Relaxed surfaces of ZrSiSb (P4/nmm)

Miller indices refer to the conventional cell with roughly a = 3.8 Å, c = 8.6 Å. A slab's termination, or an adsorbate's site, needn't be the most stable one. Unless it was free, the lattice is the bulk crystal's, which may come from another functional.

A (001) slab (4 Sb, 4 Si and 4 Zr atoms), relaxed in r2SCAN:
12
Lattice="3.749 0 0 0 3.749 0 0 0 30.5144" pbc="T T F"
Sb 2.812 2.812 7.597
Zr 0.937 0.937 8.753
Si 2.812 0.937 10.907
Si 0.937 2.812 10.907
Zr 2.812 2.812 13.005
Sb 0.937 0.937 14.312
Sb 2.812 2.812 16.202
Zr 0.937 0.937 17.509
Si 2.812 0.937 19.608
Si 0.937 2.812 19.608
Zr 2.812 2.812 21.762
Sb 0.937 0.937 22.917
